Relaxed structures from a DFT study of an extra O atom in amorphous Ru50Ta50

They can include metastable forms, forms that only their symmetry keeps from distorting, and reference structures, such as a clean host or a free molecule. Many lattices were held, and may come from another functional. Learned potentials proposed many of the starting structures, and made any amorphous part.

A cell of the glass with one added O atom (1 O, 50 Ru and 50 Ta atoms), relaxed in r2SCAN:
101
Lattice="11.4335 -0.0151 0.0539 -0.0152 12.0234 -0.1531 0.0526 -0.1505 11.7445" pbc="T T T"
Ta 1.525 3.907 -0.04
Ta 7.989 1.394 0.24
Ru 5.727 0.327 0.435
Ru 8.148 10.77 0.447
Ta 3.466 10.925 0.375
Ru 1.927 8.415 0.515
Ru 3.491 2.039 0.617
Ru 11.337 6.366 0.697
Ta 9.974 8.775 0.799
Ru 7.277 8.202 1.006
Ru 0.732 10.619 1.012
Ru 4.158 4.953 1.072
Ta 4.37 8.013 1.167
Ta 10.214 0.027 1.517
Ru 0.513 2.186 1.676
Ta 5.724 2.801 1.748
Ta 8.759 6.062 1.696
Ru 9.002 2.96 2.009
Ru 6.246 5.98 2.046
Ta 2.16 6.218 2.143
Ta 5.876 10.539 2.287
Ta 11.32 4.495 2.478
Ru 3.177 9.94 2.647
Ta 2.804 3.305 2.83
Ru 4.217 0.63 2.907
Ta 0.629 8.688 2.924
Ta 1.561 0.16 2.989
Ta 8.731 9.43 2.97
Ru 8.08 0.13 3.065
Ru 5.584 8.217 3.418
Ru 10.241 7.056 3.517
Ta 7.166 4.302 3.59
Ru 10.744 10.969 3.677
Ta 10.312 1.639 3.924
Ta 4.494 5.671 3.93
Ru 3.122 7.847 4.293
Ru 9.865 4.342 4.447
Ru 1.272 5.613 4.378
Ru 0.92 2.829 4.604
Ru 5.178 2.924 4.58
Ta 7.734 7.072 4.593
Ta 6.013 0.532 4.692
Ru 7.099 10.012 4.719
Ru 8.03 2.193 4.875
Ta 1.844 10.119 5.1
Ru 4.367 10.605 5.106
Ta 3.01 1.192 5.181
Ta 8.757 11.703 5.539
Ru 3.003 3.99 5.641
Ta 10.376 9.163 5.577
Ru 0.931 7.739 5.967
Ta 5.402 8.111 6.025
Ru 9.835 6.428 6.064
Ta 0.255 0.237 6.155
Ta 8.113 4.48 6.244
Ru 5.671 5.338 6.207
Ta 3.076 6.315 6.504
Ru 10.153 2.47 6.629
Ta 0.351 4.728 6.76
Ru 8.088 8.678 6.815
Ru 4.764 0.989 7.192
Ru 1.765 2.125 7.171
Ta 6.166 10.857 7.229
Ta 7.117 2.005 7.311
Ru 3.357 8.94 7.294
O 7.884 0.06 7.576
Ta 4.462 3.471 7.647
Ta 2.829 11.528 7.584
Ta 0.769 9.651 7.814
Ta 7.318 6.663 7.96
Ru 9.907 10.242 8.083
Ta 10.327 7.361 8.205
Ta 9.608 0.828 8.487
Ru 2.303 4.499 8.622
Ru 1.701 7.16 8.571
Ta 9.334 4.6 8.733
Ru 4.583 6.308 8.699
Ru 0.596 0.236 8.848
Ru 6.616 4.251 8.803
Ru 5.983 8.815 8.755
Ta 0.282 2.85 9.15
Ru 3.006 1.896 9.513
Ru 4.554 11.256 9.517
Ru 7.353 11.543 9.694
Ru 8.321 2.463 9.804
Ru 11.465 5.379 9.839
Ta 8.385 8.797 9.928
Ta 5.682 1.647 10.029
Ta 3.696 8.498 9.985
Ru 1.811 10.293 10.18
Ta 0.227 8.135 10.436
Ta 4.409 4.066 10.47
Ta 10.389 10.907 10.533
Ru 9.046 6.528 10.728
Ta 2.583 6.158 10.895
Ta 6.156 6.567 10.867
Ru 10.595 1.56 11.2
Ta 5.985 9.638 11.188
Ta 1.567 0.693 11.277
Ta 9.894 3.985 11.572
Ru 7.056 4.128 11.609

A cell of the glass with one added O atom (1 O, 50 Ru and 50 Ta atoms), relaxed in r2SCAN:
101
Lattice="11.7462 -0.0309 0.1008 -0.0328 11.5284 0.1656 0.1004 0.1648 11.9206" pbc="T T T"
Ta 9.896 0.389 0.264
Ru 8.426 7.523 0.307
Ta 3.666 4.198 0.525
Ta 6.326 5.852 0.596
Ru 10.549 9.236 0.555
Ta 10.713 6.325 0.695
Ru 8.502 3.396 0.808
Ru 1.768 2.58 0.981
Ru 11.311 3.837 0.979
Ru 4.466 1.422 1.179
Ta 3.408 7.721 1.194
Ta 7.195 1.026 1.458
Ru 7.969 10.041 1.631
Ru 6.01 3.516 2.004
Ru 0.658 7.623 2.002
Ta 4.936 10.496 2.102
Ru 11.53 0.997 2.289
Ru 6.615 7.728 2.509
Ta 0.079 10.058 2.521
Ta 1.528 5.25 2.572
Ta 2.55 0.695 2.691
Ta 8.028 5.104 2.74
Ru 2.596 9.629 2.651
Ta 9.43 8.03 2.754
Ta 9.896 2.904 2.875
Ru 3.42 3.352 3.02
Ta 4.658 5.677 3.11
Ru 10.612 5.537 3.332
Ta 9.385 11.444 3.475
Ru 0.526 3.087 3.781
Ta 5.214 1.592 3.874
Ru 7.799 2.118 3.91
Ru 2.733 7.205 3.869
Ru 6.665 11.028 3.93
Ta 4.962 8.531 4.417
Ta 0.138 7.616 4.501
Ru 5.905 4.058 4.659
Ta 0.595 0.304 4.751
Ta 7.987 9.136 4.811
Ta 7.089 6.423 4.851
Ru 3.898 10.991 4.86
Ru 2.768 1.951 5.115
Ru 2.227 4.745 5.106
Ru 1.794 9.423 5.21
Ru 10.571 9.775 5.211
Ru 8.699 4.386 5.442
Ru 9.454 7.162 5.619
Ta 11.363 4.903 5.725
Ru 4.563 6.374 5.746
Ta 10.025 2.23 5.78
Ru 8.654 0.092 5.938
Ta 7.052 2.292 6.399
Ta 6.218 10.71 6.472
Ru 4.747 1.231 6.611
Ta 2.133 6.851 6.575
Ta 0.975 2.528 6.695
Ta 3.998 3.95 6.719
Ta 6.6 7.888 7.022
Ru 11.152 0.097 7.107
Ta 3.776 9.359 7.135
Ru 2.146 11.415 7.097
Ru 6.487 4.885 7.157
Ta 0.246 9.257 7.277
Ru 11.374 6.732 7.738
Ta 9.03 9.374 7.756
Ta 8.835 6.026 7.868
Ru 1.529 4.733 8.013
Ru 2.97 2.181 8.308
Ta 10.666 3.779 8.31
Ru 7.163 0.5 8.419
Ta 4.612 6.361 8.444
O 3.097 7.844 8.372
Ru 8.232 3.301 8.646
Ta 9.594 0.943 8.794
Ta 5.53 2.523 8.874
Ru 6.256 9.529 8.975
Ru 4.218 11.31 8.978
Ru 0.599 1.317 9.24
Ta 1.803 10.697 9.506
Ta 1.623 7.073 9.671
Ru 3.659 4.396 9.755
Ru 6.486 5.133 9.781
Ta 7.369 7.511 9.875
Ta 10.356 7.893 9.989
Ru 10.915 10.41 9.963
Ru 11.362 5.513 10.196
Ta 4.048 8.884 10.173
Ta 1.199 3.514 10.461
Ru 10.349 2.789 10.701
Ta 8.457 10.229 10.656
Ru 7.926 1.597 10.831
Ta 3.412 1.663 10.809
Ta 8.86 5.066 10.782
Ru 4.439 6.61 11.108
Ta 5.816 11.585 11.084
Ta 6.057 3.155 11.407
Ru 1.332 8.817 11.433
Ta 0.977 0.242 11.795
Ru 1.776 5.858 11.911
Ru 3.396 10.648 11.919
Ta 6.183 8.94 12.075

A cell of the glass after its guest was taken out (50 Ru and 50 Ta atoms), relaxed in r2SCAN:
100
Lattice="11.7462 -0.0309 0.1008 -0.0328 11.5284 0.1656 0.1004 0.1648 11.9206" pbc="T T T"
Ta 6.087 8.813 0.203
Ta 9.938 0.405 0.271
Ru 8.414 7.56 0.349
Ta 3.643 4.211 0.468
Ta 6.293 5.871 0.608
Ru 10.53 9.253 0.575
Ta 10.659 6.289 0.713
Ru 8.52 3.446 0.771
Ru 1.781 2.532 0.946
Ru 11.37 3.836 0.963
Ru 4.467 1.421 1.145
Ta 3.389 7.689 1.176
Ta 7.202 1.024 1.459
Ru 7.963 10.086 1.732
Ru 5.994 3.536 1.971
Ru 0.617 7.609 1.999
Ta 4.973 10.502 2.187
Ru 11.524 0.986 2.287
Ta 1.51 5.244 2.504
Ru 6.598 7.745 2.536
Ta 0.08 10.058 2.537
Ru 2.595 9.608 2.638
Ta 2.539 0.663 2.674
Ta 8.008 5.119 2.733
Ta 9.895 2.916 2.845
Ta 9.418 8.052 2.791
Ru 3.385 3.344 2.98
Ta 4.649 5.669 3.105
Ru 10.599 5.527 3.33
Ta 9.385 11.44 3.493
Ta 5.161 1.623 3.78
Ru 0.496 3.075 3.768
Ru 2.706 7.182 3.843
Ru 7.823 2.145 3.892
Ru 6.626 11.172 4.124
Ta 0.114 7.606 4.501
Ta 4.911 8.515 4.476
Ru 5.877 4.038 4.653
Ta 0.608 0.273 4.782
Ta 7.919 9.17 4.843
Ta 7.065 6.421 4.867
Ru 3.869 10.977 4.861
Ru 2.738 1.948 5.092
Ru 2.212 4.699 5.068
Ru 1.82 9.399 5.212
Ru 10.564 9.755 5.192
Ru 8.673 4.381 5.422
Ru 9.424 7.166 5.616
Ta 11.356 4.881 5.718
Ta 10.031 2.223 5.786
Ru 4.531 6.354 5.77
Ru 8.709 0.065 5.975
Ta 7.081 2.248 6.364
Ru 4.765 1.291 6.527
Ta 2.081 6.786 6.539
Ta 6.098 10.632 6.576
Ta 0.945 2.504 6.737
Ta 3.99 3.953 6.71
Ru 6.485 4.841 7.142
Ta 6.58 7.856 7.073
Ru 2.208 11.419 7.103
Ta 0.361 9.175 7.3
Ru 11.167 11.519 7.317
Ta 3.544 9.112 7.353
Ru 11.356 6.691 7.744
Ta 8.803 6.036 7.84
Ta 9.053 9.38 7.766
Ru 1.561 4.751 8.054
Ru 2.986 2.171 8.244
Ta 10.67 3.828 8.338
Ru 7.2 0.5 8.392
Ta 4.425 6.441 8.427
Ru 8.241 3.312 8.646
Ta 9.657 0.966 8.776
Ta 5.566 2.51 8.853
Ru 4.308 11.361 8.911
Ru 6.311 9.534 9.018
Ru 0.635 1.259 9.261
Ta 1.731 7.423 9.47
Ta 1.883 10.574 9.473
Ru 3.725 4.331 9.738
Ru 6.432 5.184 9.688
Ta 7.379 7.52 9.931
Ta 10.355 7.877 10.004
Ru 10.948 10.362 9.963
Ru 11.437 5.582 10.228
Ta 4.145 8.905 10.211
Ta 1.228 3.517 10.423
Ru 10.372 2.823 10.692
Ta 8.842 5.103 10.737
Ta 8.48 10.262 10.677
Ru 7.965 1.596 10.824
Ta 3.427 1.656 10.781
Ru 4.417 6.612 11.053
Ta 5.823 11.611 11.081
Ta 6.106 3.174 11.383
Ru 1.315 8.824 11.503
Ta 1.013 0.205 11.774
Ru 1.811 5.951 11.867
Ru 3.391 10.678 11.944

A cell of the glass with one added O atom (1 O, 50 Ru and 50 Ta atoms), relaxed in r2SCAN:
101
Lattice="11.7586 0.2087 -0.0592 0.2053 11.7459 -0.09 -0.057 -0.0901 11.7183" pbc="T T T"
Ta 1.816 10.828 -0.081
Ta 8.816 11.182 -0.058
Ta 3.074 8.196 0.003
Ru 1.759 1.893 0.092
Ta 2.645 4.789 0.275
Ru 4.168 0.466 0.508
Ru 10.675 3.745 0.637
Ta 6.289 2.071 0.921
Ru 11.34 0.581 1.011
Ta 7.058 6.747 1.065
Ta 11.066 9.609 1.202
Ru 10.111 6.621 1.315
Ru 4.08 9.973 1.525
Ru 6.753 11.079 1.621
Ru 5.116 4.627 1.745
Ta 0.92 6.46 1.747
Ta 8.204 4.435 1.858
Ta 3.584 2.535 2.047
Ta 8.441 8.888 2.096
Ru 2.135 0.212 2.29
Ta 0.681 2.693 2.294
Ru 1.624 9.019 2.422
Ta 9.759 2.066 2.498
Ta 3.822 6.989 2.514
Ru 9.455 11.11 2.658
Ru 2.394 4.573 3.015
Ru 7.422 1.438 3.086
Ta 5.745 9.074 3.15
Ta 0.214 11.286 3.375
Ta 10.805 4.99 3.537
Ru 11.199 7.972 3.508
Ta 4.849 0.474 3.667
Ta 5.911 3.293 3.736
Ru 8.831 6.656 3.675
Ta 6.31 6.235 3.958
Ta 3.085 10.139 4.192
Ru 7.44 10.873 4.275
Ta 1.961 1.606 4.44
Ru 8.541 3.778 4.43
Ta 1.604 6.621 4.546
Ru 11.03 2.049 4.698
Ru 4.178 5.394 4.722
Ta 9.297 8.912 5.004
Ru 10.292 11.217 5.307
Ru 3.848 2.814 5.373
Ru 1.06 4.082 5.38
Ru 6.881 8.25 5.411
Ta 0.747 9.163 5.549
Ta 8.457 1.361 5.551
Ru 5.269 10.318 5.571
Ta 4.124 7.859 5.728
Ru 1.014 11.664 6.01
Ta 8.258 5.748 6.081
Ta 10.919 6.829 6.181
Ru 5.991 1.173 6.346
Ta 10.456 3.849 6.445
Ta 3.359 0.447 6.541
Ta 5.881 3.851 6.654
Ru 7.89 10.552 6.83
Ta 2.907 5.078 7.007
Ru 5.733 6.315 7.103
Ru 1.686 7.43 7.144
Ru 10.65 1.312 7.375
Ru 3.255 9.892 7.433
Ta 1.194 2.362 7.512
Ru 8.252 2.869 7.535
Ta 8.47 8.034 7.693
Ta 10.581 10.002 7.668
Ru 5.927 8.909 7.874
Ru 0.477 5.1 7.98
Ru 4.002 2.516 8.072
Ta 5.679 11.332 8.257
Ru 1.11 11.367 8.479
Ta 9.683 5.757 8.609
Ta 8.533 0.468 8.655
Ru 7.306 4.784 8.835
Ta 4.001 7.625 8.809
Ru 11.251 7.666 8.888
Ru 10.553 3.465 9.279
Ta 1.512 9.033 9.268
Ta 6.223 2.278 9.365
Ta 4.568 4.794 9.362
Ru 7.971 9.783 9.576
Ta 2.938 0.739 9.709
Ru 1.867 3.429 9.661
Ru 2.147 6.27 9.693
Ta 6.753 6.959 9.768
Ru 4.114 10.025 10.143
Ta 11.485 1.308 10.152
Ru 11.069 10.212 10.271
O 9.444 0.807 10.528
Ru 6.22 0.17 10.692
Ta 11.68 5.441 10.748
Ta 8.657 2.644 10.946
Ta 9.3 8.047 10.933
Ru 8.912 5.346 10.993
Ru 4.128 2.909 11.053
Ru 6.542 4.257 11.313
Ru 4.707 6.378 11.356
Ru 0.482 7.739 11.405
Ta 6.231 9.147 11.583
